Relaxed structures from a DFT study of these cases:
- tris(tert-butoxy)(hydroxy)silane adsorbed on bare Mo(110)
- the reaction Si(OH)(OtBu)3 → Si(OtBu)3* + OH* (Si(OH)(OtBu)3 = tris(tert-butoxy)(hydroxy)silane) on bare Mo(110)
- the reaction Si(OH)(OtBu)3 → Si(OH)(OtBu)2* + OtBu* (Si(OH)(OtBu)3 = tris(tert-butoxy)(hydroxy)silane) on bare Mo(110)
- the reaction Si(OH)(OtBu)3 → C12H27O4Si* + H* (by O-H scission; Si(OH)(OtBu)3 = tris(tert-butoxy)(hydroxy)silane) on bare Mo(110)

They can include metastable forms and reference structures, such as a clean host or a free molecule. Learned potentials proposed many of the starting structures, and made any amorphous part.

A molecule (C12H28O4Si), relaxed in r2SCAN+rVV10:
45
C12H28O4Si
Si 0.019 -0.251 -0.85
O -0.235 -1.307 -2.076
H 0.145 -1.054 -2.919
C -2.937 2.317 -1.194
C -2.387 1.102 -0.461
C -2.45 1.306 1.048
C -3.136 -0.159 -0.875
O -0.998 1.014 -0.847
H -3.983 2.483 -0.93
H -2.868 2.171 -2.273
H -2.365 3.206 -0.928
H -3.486 1.417 1.375
H -2.005 0.454 1.563
H -1.902 2.208 1.326
H -2.74 -1.033 -0.355
H -4.194 -0.064 -0.627
H -3.043 -0.324 -1.949
C 0.246 -2.316 2.484
C 0.257 -2.356 0.963
C 1.665 -2.618 0.443
C -0.719 -3.403 0.441
O -0.208 -1.056 0.541
H 0.926 -1.544 2.847
H -0.758 -2.09 2.846
H 0.558 -3.277 2.896
H 2.352 -1.845 0.79
H 1.682 -2.63 -0.648
H 2.021 -3.585 0.803
H -0.425 -4.399 0.778
H -0.74 -3.393 -0.649
H -1.724 -3.196 0.813
C 1.8 2.716 -1.205
C 2.19 1.443 -0.464
C 3.678 1.16 -0.62
C 1.816 1.537 1.011
O 1.516 0.329 -1.087
H 2.057 2.626 -2.262
H 0.727 2.888 -1.121
H 2.331 3.576 -0.791
H 3.932 1.057 -1.676
H 4.27 1.973 -0.197
H 3.941 0.232 -0.11
H 2.065 0.61 1.529
H 0.747 1.722 1.13
H 2.361 2.356 1.484

A slab (C12H28Mo64O4Si), relaxed in r2SCAN+rVV10 with the first 32 atoms held:
109
Lattice="10.8912 0 0 -3.6304 10.2683 0 0 0 30" pbc="T T F"
Mo 0.908 1.284 6
Mo 3.63 1.284 6
Mo 6.353 1.284 6
Mo 9.076 1.284 6
Mo 0 3.851 6
Mo 2.723 3.851 6
Mo 5.446 3.851 6
Mo 8.168 3.851 6
Mo -0.908 6.418 6
Mo 1.815 6.418 6
Mo 4.538 6.418 6
Mo 7.261 6.418 6
Mo -1.815 8.985 6
Mo 0.908 8.985 6
Mo 3.63 8.985 6
Mo 6.353 8.985 6
Mo 0 0 8.223
Mo 2.723 0 8.223
Mo 5.446 0 8.223
Mo 8.168 0 8.223
Mo -0.908 2.567 8.223
Mo 1.815 2.567 8.223
Mo 4.538 2.567 8.223
Mo 7.261 2.567 8.223
Mo -1.815 5.134 8.223
Mo 0.908 5.134 8.223
Mo 3.63 5.134 8.223
Mo 6.353 5.134 8.223
Mo -2.723 7.701 8.223
Mo 0 7.701 8.223
Mo 2.723 7.701 8.223
Mo 5.446 7.701 8.223
Mo 6.354 1.283 10.449
Mo -0.907 6.418 10.448
Mo 0.905 1.283 10.456
Mo 3.631 1.283 10.457
Mo 9.074 1.283 10.455
Mo 8.167 3.85 10.451
Mo -0.002 3.852 10.453
Mo 2.723 3.854 10.451
Mo 5.435 3.864 10.464
Mo 1.828 6.41 10.457
Mo 4.538 6.421 10.453
Mo 7.261 6.416 10.456
Mo -1.817 8.985 10.459
Mo 0.906 8.984 10.45
Mo 3.628 8.985 10.455
Mo 6.349 8.982 10.457
Mo 0.001 0.009 12.591
Mo 8.165 0.011 12.589
Mo 1.794 2.544 12.576
Mo 4.535 2.539 12.565
Mo 7.26 2.565 12.59
Mo 9.977 2.566 12.598
Mo -1.812 5.132 12.582
Mo 0.891 5.12 12.573
Mo 6.368 5.139 12.577
Mo -2.713 7.708 12.582
Mo 0.007 7.7 12.585
Mo 2.722 7.71 12.575
Mo 5.454 7.721 12.584
Mo -0.907 10.262 12.598
Mo 1.813 10.267 12.589
Mo 3.625 5.141 12.67
O 3.625 4.908 14.888
H 2.953 4.211 14.971
H 8.032 6.804 15.311
H 6.253 8.585 15.334
H 1.005 5.94 15.525
H 5.685 3.197 15.618
H 3.329 2.301 15.766
H 1.358 8.405 15.811
O 5.626 6.094 15.987
Si 4.139 5.573 16.333
C 7.892 6.676 16.39
C 6.094 8.422 16.406
H 8.143 5.642 16.636
C 0.999 5.822 16.615
H 5.046 8.626 16.634
H 6.172 1.887 16.687
C 5.816 2.919 16.669
C 3.441 2.134 16.842
O 3.22 6.823 16.764
C 6.459 6.994 16.777
H 1.346 4.818 16.874
H -0.037 5.914 16.948
H -2.308 7.346 16.907
C 1.365 8.281 16.898
H 6.724 9.132 16.947
H 3.716 1.084 16.961
H 6.588 3.562 17.097
H 2.479 2.3 17.33
C 1.863 6.892 17.269
H 0.349 8.435 17.269
H 2.018 9.042 17.328
C 4.513 3.033 17.448
O 4.019 4.401 17.443
C 6.238 6.74 18.265
H 6.472 5.704 18.519
H 5.205 6.947 18.551
C 1.92 6.707 18.779
H 6.888 7.394 18.848
C 4.728 2.691 18.915
H 5.086 1.665 19.017
H 2.336 5.729 19.025
H 0.919 6.782 19.208
H 2.549 7.478 19.228
H 5.464 3.365 19.356
H 3.792 2.791 19.466

A slab (C12H28Mo64O4Si), relaxed in r2SCAN+rVV10 with the first 32 atoms held:
109
Lattice="10.8912 0 0 -3.6304 10.2683 0 0 0 30" pbc="T T F"
Mo 0.908 1.284 6
Mo 3.63 1.284 6
Mo 6.353 1.284 6
Mo 9.076 1.284 6
Mo 0 3.851 6
Mo 2.723 3.851 6
Mo 5.446 3.851 6
Mo 8.168 3.851 6
Mo -0.908 6.418 6
Mo 1.815 6.418 6
Mo 4.538 6.418 6
Mo 7.261 6.418 6
Mo -1.815 8.985 6
Mo 0.908 8.985 6
Mo 3.63 8.985 6
Mo 6.353 8.985 6
Mo 0 0 8.223
Mo 2.723 0 8.223
Mo 5.446 0 8.223
Mo 8.168 0 8.223
Mo -0.908 2.567 8.223
Mo 1.815 2.567 8.223
Mo 4.538 2.567 8.223
Mo 7.261 2.567 8.223
Mo -1.815 5.134 8.223
Mo 0.908 5.134 8.223
Mo 3.63 5.134 8.223
Mo 6.353 5.134 8.223
Mo -2.723 7.701 8.223
Mo 0 7.701 8.223
Mo 2.723 7.701 8.223
Mo 5.446 7.701 8.223
Mo 3.623 1.286 10.435
Mo -0.002 3.858 10.446
Mo 2.719 3.851 10.448
Mo 5.447 3.854 10.447
Mo 3.626 8.974 10.434
Mo 0.892 1.283 10.461
Mo 6.364 1.286 10.459
Mo 9.086 1.279 10.488
Mo 8.179 3.846 10.468
Mo -0.907 6.418 10.452
Mo 1.822 6.414 10.453
Mo 4.544 6.42 10.455
Mo 7.268 6.415 10.455
Mo -1.831 8.996 10.457
Mo 0.901 8.983 10.452
Mo 6.343 8.991 10.455
Mo 1.794 10.235 12.518
Mo 2.705 0.022 12.583
Mo 1.833 2.59 12.558
Mo 4.535 2.573 12.576
Mo 7.173 2.577 12.625
Mo 3.645 5.132 12.596
Mo 6.341 5.113 12.587
Mo 9.068 5.13 12.605
Mo 0.937 5.172 12.567
Mo 0.021 7.683 12.56
Mo 2.731 7.711 12.589
Mo 5.42 7.705 12.586
Mo 8.157 7.685 12.565
Mo 8.209 0.004 12.67
Mo -0.828 2.601 12.667
Mo 7.23 10.243 12.733
O 7.654 1.395 14.38
H -1.124 5.085 14.704
H -0.701 9.827 14.697
Si 9.456 0.686 14.909
H 6.883 1.115 14.888
H -2.024 7.911 14.88
O 9.927 2.334 14.994
O -3.471 10.225 14.971
H 8.175 4.303 15.147
H 0.979 4.044 15.338
H 2.8 9.504 15.325
H 2.406 1.159 15.375
C 9.169 4.586 15.501
C 2.484 0.088 15.568
H 4.812 7.932 15.575
C -2.435 8.232 15.854
C -2.491 9.749 15.937
C -0.957 3.381 16.028
H 7.47 7.787 15.983
C 0.497 3.749 16.278
H -1.832 5.342 16.281
O 8.847 0.19 16.352
C 2.866 9.749 16.393
H -0.409 10.196 16.36
H 6.155 0.505 16.576
H -1.756 7.835 16.614
H 1.054 2.908 16.692
C 4.726 8.105 16.652
H 2.173 9.08 16.908
C 4.281 9.536 16.929
H 0.562 4.587 16.975
H 3.996 7.393 17.045
H 8.206 2.666 17.117
H 5.688 7.903 17.123
C 9.252 2.909 17.305
C -2.861 10.18 17.35
H 0.696 0.996 17.419
H 9.735 2.031 17.727
H 7.081 9.75 17.655
H 9.296 3.719 18.035
H -2.081 9.848 18.037
C 4.29 9.821 18.429
H 7.601 0.578 18.622
H 5.29 9.686 18.843
H 3.61 9.141 18.945

A slab (C12H28Mo64O4Si), relaxed in r2SCAN+rVV10 with the first 32 atoms held:
109
Lattice="10.8912 0 0 -3.6304 10.2683 0 0 0 30" pbc="T T F"
Mo 0.908 1.284 6
Mo 3.63 1.284 6
Mo 6.353 1.284 6
Mo 9.076 1.284 6
Mo 0 3.851 6
Mo 2.723 3.851 6
Mo 5.446 3.851 6
Mo 8.168 3.851 6
Mo -0.908 6.418 6
Mo 1.815 6.418 6
Mo 4.538 6.418 6
Mo 7.261 6.418 6
Mo -1.815 8.985 6
Mo 0.908 8.985 6
Mo 3.63 8.985 6
Mo 6.353 8.985 6
Mo 0 0 8.223
Mo 2.723 0 8.223
Mo 5.446 0 8.223
Mo 8.168 0 8.223
Mo -0.908 2.567 8.223
Mo 1.815 2.567 8.223
Mo 4.538 2.567 8.223
Mo 7.261 2.567 8.223
Mo -1.815 5.134 8.223
Mo 0.908 5.134 8.223
Mo 3.63 5.134 8.223
Mo 6.353 5.134 8.223
Mo -2.723 7.701 8.223
Mo 0 7.701 8.223
Mo 2.723 7.701 8.223
Mo 5.446 7.701 8.223
Mo 0.908 8.987 10.449
Mo 3.631 8.985 10.448
Mo 0.909 1.287 10.455
Mo 3.632 1.284 10.458
Mo 6.353 1.287 10.452
Mo 9.078 1.284 10.453
Mo 8.166 3.848 10.451
Mo -0.003 3.852 10.45
Mo 2.723 3.85 10.45
Mo 5.431 3.853 10.467
Mo -0.907 6.42 10.453
Mo 1.825 6.408 10.453
Mo 4.535 6.416 10.452
Mo 7.263 6.417 10.461
Mo -1.813 8.988 10.462
Mo 6.354 8.984 10.456
Mo 8.169 0.003 12.594
Mo 1.793 2.557 12.568
Mo 4.535 2.551 12.594
Mo 7.268 2.567 12.585
Mo 9.976 2.567 12.59
Mo -1.814 5.135 12.591
Mo 0.899 5.132 12.575
Mo 6.383 5.144 12.571
Mo -2.722 7.703 12.601
Mo 0.007 7.691 12.585
Mo 2.73 7.717 12.572
Mo 5.459 7.726 12.579
Mo -0.914 10.259 12.596
Mo 1.828 10.259 12.576
Mo 7.248 10.262 12.592
Mo 3.619 5.14 12.66
O 3.902 5.172 14.883
H 4.198 6.098 14.937
H 3.32 0.271 14.961
H 5.682 0.908 15.288
H 1.397 4.332 15.376
O 3.869 2.749 15.753
H 2.012 6.75 15.814
H 6.145 6.857 15.778
C 3.043 0.524 15.996
H 2.029 0.926 16
H 8.015 5.224 15.952
Si 4.15 4.263 16.259
H -0.052 4.575 16.346
C 5.47 1.044 16.355
C 1 4.284 16.397
C 4.042 1.528 16.544
H -0.561 9.866 16.573
H 6.182 1.773 16.746
H 1.056 3.246 16.732
O 5.676 4.373 16.761
C 1.668 6.656 16.848
H 5.618 0.086 16.858
C 5.975 6.793 16.858
H 0.63 6.996 16.873
C 7.88 5.182 17.036
H 4.919 6.972 17.081
C 1.759 5.214 17.333
H 6.551 7.596 17.322
H 8.187 4.194 17.385
O 3.163 4.839 17.406
C 6.424 5.439 17.395
H 8.524 5.936 17.496
H 2.266 7.311 17.486
C 3.753 1.799 18.018
H 2.732 2.153 18.16
H 4.441 2.54 18.429
H 3.88 0.872 18.581
C 1.235 5.091 18.756
H 0.181 5.371 18.797
C 6.192 5.338 18.896
H 1.336 4.064 19.11
H 5.134 5.475 19.126
H 6.504 4.356 19.256
H 1.8 5.744 19.424
H 6.769 6.1 19.423

A slab (C12H28Mo64O4Si), relaxed in r2SCAN+rVV10 with the first 32 atoms held:
109
Lattice="10.8912 0 0 -3.6304 10.2683 0 0 0 30" pbc="T T F"
Mo 0.908 1.284 6
Mo 3.63 1.284 6
Mo 6.353 1.284 6
Mo 9.076 1.284 6
Mo 0 3.851 6
Mo 2.723 3.851 6
Mo 5.446 3.851 6
Mo 8.168 3.851 6
Mo -0.908 6.418 6
Mo 1.815 6.418 6
Mo 4.538 6.418 6
Mo 7.261 6.418 6
Mo -1.815 8.985 6
Mo 0.908 8.985 6
Mo 3.63 8.985 6
Mo 6.353 8.985 6
Mo 0 0 8.223
Mo 2.723 0 8.223
Mo 5.446 0 8.223
Mo 8.168 0 8.223
Mo -0.908 2.567 8.223
Mo 1.815 2.567 8.223
Mo 4.538 2.567 8.223
Mo 7.261 2.567 8.223
Mo -1.815 5.134 8.223
Mo 0.908 5.134 8.223
Mo 3.63 5.134 8.223
Mo 6.353 5.134 8.223
Mo -2.723 7.701 8.223
Mo 0 7.701 8.223
Mo 2.723 7.701 8.223
Mo 5.446 7.701 8.223
Mo 3.631 8.98 10.449
Mo 0.906 1.288 10.451
Mo 3.626 1.28 10.451
Mo 6.35 1.283 10.46
Mo 9.075 1.284 10.451
Mo 2.726 3.849 10.451
Mo 0.005 3.852 10.451
Mo 5.449 3.854 10.457
Mo 8.172 3.851 10.46
Mo -0.91 6.424 10.462
Mo 1.81 6.42 10.451
Mo 4.525 6.424 10.452
Mo 7.261 6.421 10.452
Mo -1.81 8.981 10.457
Mo 0.915 8.972 10.467
Mo 6.36 8.98 10.451
Mo 0 0.014 12.586
Mo 2.726 0.019 12.575
Mo 5.449 0.044 12.564
Mo 8.189 0.024 12.579
Mo 1.816 2.563 12.59
Mo 4.54 2.574 12.595
Mo 7.264 2.571 12.602
Mo 9.983 2.555 12.601
Mo 0.895 5.104 12.567
Mo 3.627 5.128 12.579
Mo 6.339 5.131 12.587
Mo 9.067 5.096 12.567
Mo -0.001 7.692 12.618
Mo 2.74 7.69 12.646
Mo 5.448 7.714 12.57
Mo 8.151 7.708 12.62
H -2.419 6.947 14.659
H 3.285 8.753 14.834
O 2.612 8.044 14.865
H -2.287 8.687 15.209
H 2.835 5.596 15.283
C -2.319 7.642 15.524
O 0.093 7.626 15.468
H -0.907 5.229 15.589
H 7.262 0.526 15.742
H 5.212 1.931 15.872
H 7.677 7.481 16.129
Si 1.508 8.147 16.103
H 3.395 4.29 16.321
H 1.684 4.734 16.316
C 2.699 5.13 16.265
H 4.586 7.097 16.301
C -1.071 7.261 16.3
C -1.02 5.762 16.539
O 1.308 9.685 16.531
C 7.185 0.304 16.813
C 5.135 1.732 16.945
H 8.946 5.426 17.013
H 3.987 9.587 17.013
H 4.081 1.754 17.225
H -0.183 5.504 17.189
C 5.735 0.372 17.27
H 7.789 1.044 17.341
C 4.404 6.653 17.282
O 2.056 7.247 17.331
H 5.115 5.833 17.409
C 2.98 6.121 17.385
H -1.112 9.107 17.437
H 5.665 2.521 17.484
C -1.067 8.033 17.617
H 4.59 7.398 18.058
H -1.944 7.737 18.195
H -0.182 7.805 18.214
C 2.741 5.479 18.743
C 5.606 0.05 18.753
H 1.711 5.128 18.821
H 3.409 4.627 18.88
H 2.362 9.319 18.963
H 4.558 0.088 19.055
H 6.165 0.775 19.348
H 2.923 6.2 19.542

A slab (C12H28Mo64O4Si), relaxed in r2SCAN+rVV10 with the first 32 atoms held:
109
Lattice="10.8912 0 0 -3.6304 10.2683 0 0 0 30" pbc="T T F"
Mo 0.908 1.284 6
Mo 3.63 1.284 6
Mo 6.353 1.284 6
Mo 9.076 1.284 6
Mo 0 3.851 6
Mo 2.723 3.851 6
Mo 5.446 3.851 6
Mo 8.168 3.851 6
Mo -0.908 6.418 6
Mo 1.815 6.418 6
Mo 4.538 6.418 6
Mo 7.261 6.418 6
Mo -1.815 8.985 6
Mo 0.908 8.985 6
Mo 3.63 8.985 6
Mo 6.353 8.985 6
Mo 0 0 8.223
Mo 2.723 0 8.223
Mo 5.446 0 8.223
Mo 8.168 0 8.223
Mo -0.908 2.567 8.223
Mo 1.815 2.567 8.223
Mo 4.538 2.567 8.223
Mo 7.261 2.567 8.223
Mo -1.815 5.134 8.223
Mo 0.908 5.134 8.223
Mo 3.63 5.134 8.223
Mo 6.353 5.134 8.223
Mo -2.723 7.701 8.223
Mo 0 7.701 8.223
Mo 2.723 7.701 8.223
Mo 5.446 7.701 8.223
Mo -0.901 6.413 10.441
Mo -1.811 8.99 10.448
Mo 0.907 8.988 10.446
Mo 0.908 1.283 10.463
Mo 3.637 1.287 10.452
Mo 6.356 1.284 10.45
Mo 9.077 1.284 10.462
Mo 5.443 3.848 10.456
Mo -0.002 3.853 10.454
Mo 2.722 3.855 10.46
Mo 8.159 3.854 10.45
Mo 1.815 6.418 10.452
Mo 4.541 6.413 10.471
Mo 7.256 6.413 10.454
Mo 3.635 8.979 10.455
Mo 6.349 8.988 10.46
Mo -2.673 7.735 12.539
Mo 5.448 0 12.587
Mo 1.805 2.535 12.569
Mo 4.542 2.548 12.579
Mo 7.253 2.583 12.594
Mo 9.966 2.566 12.585
Mo 0.876 5.145 12.6
Mo 3.61 5.119 12.596
Mo 6.399 5.131 12.62
Mo -1.815 5.151 12.592
Mo 0.012 7.705 12.592
Mo 2.707 7.715 12.576
Mo 5.408 7.704 12.617
Mo -0.904 10.265 12.589
Mo 4.545 10.256 12.592
Mo 7.26 10.264 12.605
O 5.968 6.318 14.626
H 6.913 6.569 14.723
H 1.287 4.482 14.795
H 3.013 2.776 15.112
H 3.862 8.279 15.342
O 3.764 5.282 15.499
H 6.323 8.858 15.618
H 7.904 2.716 15.85
C 1.417 4.919 15.803
H 8.508 5.127 15.751
H 1.281 6 15.757
Si 5.243 5.717 16.026
C 3.057 3.059 16.172
C 2.79 4.545 16.329
H 0.635 4.477 16.422
C 3.715 8.539 16.397
H 3.469 9.603 16.424
H 4.046 2.795 16.549
O 6.018 4.407 16.541
H 2.3 2.479 16.704
C 6.15 9.064 16.678
C 8.295 5.235 16.82
H 2.859 7.976 16.776
H 5.956 10.135 16.768
C 7.713 2.803 16.923
H 7.957 6.255 17.024
H 6.94 2.081 17.196
O 5.313 6.854 17.164
C 4.968 8.268 17.213
H 7.057 8.826 17.238
C 7.258 4.214 17.267
H -1.661 5.084 17.362
H 8.632 2.559 17.461
C 2.908 4.959 17.793
H 2.719 6.025 17.92
H 3.893 4.724 18.2
H 2.166 4.406 18.372
C 4.736 8.572 18.685
C 6.951 4.353 18.752
H 4.481 9.626 18.815
H 6.193 3.624 19.047
H 6.58 5.355 18.971
H 3.917 7.965 19.075
H 7.85 4.174 19.344
H 5.636 8.356 19.263

A slab (C12H28Mo64O4Si), relaxed in r2SCAN+rVV10 with the first 32 atoms held:
109
Lattice="10.8912 0 0 -3.6304 10.2683 0 0 0 30" pbc="T T F"
Mo 0.908 1.284 6
Mo 3.63 1.284 6
Mo 6.353 1.284 6
Mo 9.076 1.284 6
Mo 0 3.851 6
Mo 2.723 3.851 6
Mo 5.446 3.851 6
Mo 8.168 3.851 6
Mo -0.908 6.418 6
Mo 1.815 6.418 6
Mo 4.538 6.418 6
Mo 7.261 6.418 6
Mo -1.815 8.985 6
Mo 0.908 8.985 6
Mo 3.63 8.985 6
Mo 6.353 8.985 6
Mo 0 0 8.223
Mo 2.723 0 8.223
Mo 5.446 0 8.223
Mo 8.168 0 8.223
Mo -0.908 2.567 8.223
Mo 1.815 2.567 8.223
Mo 4.538 2.567 8.223
Mo 7.261 2.567 8.223
Mo -1.815 5.134 8.223
Mo 0.908 5.134 8.223
Mo 3.63 5.134 8.223
Mo 6.353 5.134 8.223
Mo -2.723 7.701 8.223
Mo 0 7.701 8.223
Mo 2.723 7.701 8.223
Mo 5.446 7.701 8.223
Mo 0.912 1.286 10.454
Mo 3.631 1.282 10.451
Mo 6.355 1.285 10.454
Mo 9.078 1.285 10.46
Mo 2.721 3.85 10.452
Mo 0 3.854 10.46
Mo 5.432 3.858 10.453
Mo 8.169 3.851 10.451
Mo -0.906 6.417 10.454
Mo 1.824 6.404 10.468
Mo 4.538 6.414 10.45
Mo 7.262 6.417 10.45
Mo -1.815 8.987 10.451
Mo 0.905 8.983 10.45
Mo 3.628 8.985 10.459
Mo 6.353 8.985 10.455
Mo 5.446 0.008 12.591
Mo 8.171 0.005 12.598
Mo 1.81 2.54 12.573
Mo 4.537 2.561 12.575
Mo 7.25 2.568 12.588
Mo 9.974 2.551 12.582
Mo 0.899 5.128 12.597
Mo 6.363 5.147 12.569
Mo 9.064 5.141 12.589
Mo -2.719 7.707 12.593
Mo -0.003 7.711 12.579
Mo 2.726 7.735 12.565
Mo 5.467 7.722 12.579
Mo -0.904 10.262 12.591
Mo 7.261 10.257 12.592
Mo 3.644 5.125 12.666
O 3.565 5.391 14.881
H -1.319 4.777 14.977
H 4.32 5.985 15.015
H -0.103 2.637 15.182
H 1.935 7.604 15.486
H 5.673 3.678 15.687
O 1.197 4.848 15.763
H 4.438 7.856 15.793
H 4.591 1.415 15.873
C -1.161 5.028 16.037
H -1.054 6.111 16.122
C -0.009 2.814 16.261
Si 2.742 4.924 16.253
C 0.077 4.306 16.535
C 1.831 7.939 16.523
H 1.793 9.03 16.504
H 0.89 2.3 16.603
H 8.843 4.704 16.584
H 10.008 2.382 16.752
O 3.202 3.465 16.75
C 5.628 3.77 16.777
H 0.878 7.566 16.903
C 4.312 8.033 16.867
C 4.542 1.526 16.96
H 5.575 4.828 17.049
H 4.34 9.117 16.998
H 6.558 3.365 17.183
H 3.671 0.978 17.323
C 4.442 2.996 17.338
H 5.443 1.088 17.395
O 3.085 6.02 17.393
C 2.994 7.472 17.386
H 5.155 7.596 17.405
C 0.277 4.572 18.024
H 0.348 5.642 18.225
H 1.179 4.083 18.398
H -0.577 4.173 18.576
C 4.33 3.176 18.845
C 2.783 7.866 18.841
H 2.709 8.951 18.933
H 4.205 4.232 19.092
H 3.469 2.623 19.226
H 1.864 7.42 19.224
H 5.228 2.803 19.342
H 3.618 7.518 19.451

A slab (C12H28Mo64O4Si), relaxed in r2SCAN+rVV10 with the first 32 atoms held:
109
Lattice="10.8912 0 0 -3.6304 10.2683 0 0 0 30" pbc="T T F"
Mo 0.908 1.284 6
Mo 3.63 1.284 6
Mo 6.353 1.284 6
Mo 9.076 1.284 6
Mo 0 3.851 6
Mo 2.723 3.851 6
Mo 5.446 3.851 6
Mo 8.168 3.851 6
Mo -0.908 6.418 6
Mo 1.815 6.418 6
Mo 4.538 6.418 6
Mo 7.261 6.418 6
Mo -1.815 8.985 6
Mo 0.908 8.985 6
Mo 3.63 8.985 6
Mo 6.353 8.985 6
Mo 0 0 8.223
Mo 2.723 0 8.223
Mo 5.446 0 8.223
Mo 8.168 0 8.223
Mo -0.908 2.567 8.223
Mo 1.815 2.567 8.223
Mo 4.538 2.567 8.223
Mo 7.261 2.567 8.223
Mo -1.815 5.134 8.223
Mo 0.908 5.134 8.223
Mo 3.63 5.134 8.223
Mo 6.353 5.134 8.223
Mo -2.723 7.701 8.223
Mo 0 7.701 8.223
Mo 2.723 7.701 8.223
Mo 5.446 7.701 8.223
Mo 0.9 1.296 10.445
Mo 2.726 3.853 10.445
Mo 0.886 8.984 10.441
Mo 6.354 8.961 10.42
Mo 3.632 1.275 10.454
Mo 6.355 1.285 10.47
Mo 9.083 1.28 10.482
Mo -0.008 3.856 10.452
Mo 5.443 3.852 10.451
Mo 8.183 3.853 10.456
Mo -0.912 6.418 10.458
Mo 1.816 6.42 10.457
Mo 4.539 6.419 10.452
Mo 7.269 6.418 10.451
Mo -1.825 8.992 10.458
Mo 3.62 8.993 10.46
Mo 2.761 0.003 12.613
Mo 5.423 0.005 12.643
Mo 1.805 2.579 12.553
Mo 4.457 2.632 12.581
Mo 7.198 2.599 12.6
Mo 3.634 5.137 12.596
Mo 6.346 5.099 12.58
Mo 9.065 5.133 12.608
Mo 0.914 5.162 12.569
Mo 0.007 7.711 12.58
Mo 2.701 7.696 12.571
Mo 5.442 7.696 12.582
Mo 8.156 7.711 12.578
Mo 4.57 10.224 12.59
Mo 7.223 10.254 12.642
Mo -0.876 2.559 12.712
O 6.895 0.952 13.979
H 7.374 0.745 14.832
H -1.186 5.067 14.77
H -1.165 10.077 14.773
Si 10.144 0.615 15.008
O 9.846 2.324 14.967
H 4.726 7.779 14.992
H 8.133 4.297 15.262
H 0.952 4.02 15.354
H 2.716 9.053 15.474
H 2.57 1.413 15.579
C 9.145 4.554 15.582
H -2.393 8.23 15.639
O 8.636 0.15 15.685
C 2.613 0.335 15.734
H 6.248 8.019 15.888
C -0.976 3.33 16.044
C 5.164 7.992 15.981
H 3.606 0.059 16.095
O 0.244 0.374 16.313
C 0.483 3.679 16.285
H -1.809 5.29 16.387
C 3.08 9.262 16.486
C 4.604 9.297 16.525
H 1.029 2.812 16.649
H 4.887 7.156 16.628
C -2.148 8.584 16.645
C -2.107 10.109 16.674
H 2.665 10.216 16.822
H -1.168 8.178 16.91
H 0.56 4.483 17.021
H 8.224 2.493 17.098
H 2.709 8.473 17.143
C 9.261 2.768 17.298
H -2.887 8.199 17.35
H 9.797 1.891 17.655
C 5.068 9.538 17.958
H 6.152 9.617 18.006
C 1.801 0.333 18.093
H 1.865 1.421 18.12
H 9.276 3.531 18.079
H 8.263 0.19 18.348
H -0.887 10.19 18.458
H 4.743 8.709 18.59
H 1.001 0.017 18.765

A slab (C12H28Mo64O4Si), relaxed in r2SCAN+rVV10 with the first 32 atoms held:
109
Lattice="10.8912 0 0 -3.6304 10.2683 0 0 0 30" pbc="T T F"
Mo 0.908 1.284 6
Mo 3.63 1.284 6
Mo 6.353 1.284 6
Mo 9.076 1.284 6
Mo 0 3.851 6
Mo 2.723 3.851 6
Mo 5.446 3.851 6
Mo 8.168 3.851 6
Mo -0.908 6.418 6
Mo 1.815 6.418 6
Mo 4.538 6.418 6
Mo 7.261 6.418 6
Mo -1.815 8.985 6
Mo 0.908 8.985 6
Mo 3.63 8.985 6
Mo 6.353 8.985 6
Mo 0 0 8.223
Mo 2.723 0 8.223
Mo 5.446 0 8.223
Mo 8.168 0 8.223
Mo -0.908 2.567 8.223
Mo 1.815 2.567 8.223
Mo 4.538 2.567 8.223
Mo 7.261 2.567 8.223
Mo -1.815 5.134 8.223
Mo 0.908 5.134 8.223
Mo 3.63 5.134 8.223
Mo 6.353 5.134 8.223
Mo -2.723 7.701 8.223
Mo 0 7.701 8.223
Mo 2.723 7.701 8.223
Mo 5.446 7.701 8.223
Mo 3.644 1.29 10.421
Mo 2.722 3.85 10.441
Mo 5.452 3.849 10.444
Mo 4.541 6.418 10.442
Mo 7.263 6.395 10.424
Mo 3.624 8.962 10.413
Mo 0.901 1.283 10.469
Mo 6.362 1.278 10.462
Mo 9.075 1.296 10.464
Mo -0.002 3.848 10.455
Mo 8.182 3.842 10.47
Mo -0.913 6.422 10.462
Mo 1.811 6.411 10.455
Mo -1.822 8.99 10.467
Mo 0.903 8.992 10.466
Mo 6.359 8.99 10.471
Mo 2.739 0.001 12.629
Mo 8.204 0.005 12.633
Mo 1.832 2.569 12.571
Mo 4.497 2.555 12.558
Mo 7.191 2.589 12.643
Mo 0.934 5.142 12.565
Mo 3.651 5.124 12.584
Mo 6.335 5.157 12.559
Mo 9.054 5.184 12.612
Mo -2.697 7.703 12.607
Mo 0.097 7.654 12.598
Mo 2.749 7.729 12.578
Mo 5.447 7.699 12.574
Mo 1.786 10.267 12.591
Mo 10.848 0.012 12.661
Mo -0.861 2.544 12.683
O -2.292 9.314 14.038
H -1.084 5.153 14.676
Si 8.422 1.255 14.806
O 7.2 2.493 14.945
O 9.728 2.376 14.971
H 6.31 2.148 15.093
H 0.97 3.837 15.085
H -0.796 7.522 15.231
H 8.189 4.532 15.271
H 3.531 8.516 15.396
H 0.002 9.101 15.429
C -1.659 4.711 15.525
H 7.545 7.367 15.504
C -2.16 9.175 15.503
H 2.259 0.905 15.666
H 6.619 8.865 15.738
C -0.835 8.481 15.764
H 5.702 0.253 15.85
H 0.497 0.788 15.857
C -0.958 3.44 15.983
C 7.551 8.353 15.982
C 1.446 0.303 16.087
C 0.538 3.683 16.084
O 8.43 0.456 16.248
H -1.61 5.472 16.308
C 3.795 8.521 16.457
H 1.053 2.847 16.554
H 4.765 8.035 16.569
H 0.725 4.585 16.672
H -0.714 8.279 16.832
C 6.075 0.308 16.88
H 3.051 7.936 17.003
C 3.833 9.95 16.984
H 7.603 8.218 17.065
H 1.566 0.26 17.172
H 6.089 1.35 17.21
H 8.304 2.904 17.317
C 9.388 3.008 17.337
H 1.74 10.03 17.509
H 9.825 2.059 17.644
H -1.239 3.772 18.071
C 4.313 9.972 18.431
H 5.33 9.58 18.487
H 7.941 0.722 18.823
H 3.667 9.354 19.058
